Relaxed crystal structures

Mg3MnS4 (Cmmm), relaxed in r2SCAN:
{"group": "Cmmm", "cell": {"a": 7.357, "b": 10.406, "c": 3.68}, "sites": [["Mn", "2a", 0, 0, 0], ["Mg", "2b", 0.5, 0, 0], ["Mg", "4f", 0.25, 0.25, 0.5], ["S", "4i", 0, 0.25, 0], ["S", "4h", 0.2497, 0, 0.5]]}

MnS2 (P-3m1), relaxed in r2SCAN:
{"group": "P-3m1", "cell": {"a": 3.369, "c": 5.942}, "sites": [["Mn", "1a", 0, 0, 0], ["S", "2d", "1/3", "2/3", 0.2195]]}

Li2MnS2 (P-3m1), relaxed in r2SCAN:
{"group": "P-3m1", "cell": {"a": 3.855, "c": 6.244}, "sites": [["Mn", "1a", 0, 0, 0], ["S", "2d", "1/3", "2/3", 0.2324], ["Li", "2d", "1/3", "2/3", 0.6326]]}

CaMnS2 (R-3m), relaxed in r2SCAN:
{"group": "R-3m", "cell": {"a": 3.863, "c": 18.742}, "sites": [["Mn", "3a", 0, 0, 0], ["Ca", "3b", 0, 0, 0.5], ["S", "6c", 0, 0, 0.2573]]}

Ca2MnS3 (P-3m1), relaxed in r2SCAN:
{"group": "P-3m1", "cell": {"a": 3.918, "c": 9.531}, "sites": [["Mn", "1a", 0, 0, 0], ["S", "2d", "1/3", "2/3", 0.148], ["Ca", "2d", "2/3", "1/3", 0.3243], ["S", "1b", 0, 0, 0.5]]}

Y2Mn3S6 (C2/m), relaxed in r2SCAN:
{"group": "C2/m", "cell": {"a": 6.595, "b": 11.457, "c": 6.55, "beta": 109.96}, "sites": [["Y", "4g", 0, 0.1661, 0], ["Mn", "2c", 0, 0, 0.5], ["Mn", "4h", 0, 0.3305, 0.5], ["S", "4i", 0.2449, 0, 0.2761], ["S", "8j", 0.2599, 0.3276, 0.2643]]}

Ca3MnS4 (Cmmm), relaxed in r2SCAN:
{"group": "Cmmm", "cell": {"a": 7.873, "b": 11.16, "c": 3.945}, "sites": [["Mn", "2a", 0, 0, 0], ["Ca", "2b", 0.5, 0, 0], ["Ca", "4f", 0.25, 0.25, 0.5], ["S", "4i", 0, 0.2439, 0], ["S", "4h", 0.2353, 0, 0.5]]}

Ca3MnS4 (R-3m), relaxed in r2SCAN:
{"group": "R-3m", "cell": {"a": 3.946, "c": 38.447}, "sites": [["Mn", "3a", 0, 0, 0], ["Ca", "3b", 0, 0, 0.5], ["Ca", "6c", 0, 0, 0.2534], ["S", "6c", 0, 0, 0.3698], ["S", "6c", 0, 0, 0.1233]]}

LiYMn2S4 (P2/m), relaxed in r2SCAN:
{"group": "P2/m", "cell": {"a": 6.446, "b": 3.812, "c": 6.47, "beta": 108.43}, "sites": [["Y", "1a", 0, 0, 0], ["Li", "1e", 0.5, 0.5, 0], ["Mn", "1f", 0, 0.5, 0.5], ["Mn", "1g", 0.5, 0, 0.5], ["S", "2m", 0.7536, 0, 0.2681], ["S", "2n", 0.2586, 0.5, 0.2564]]}
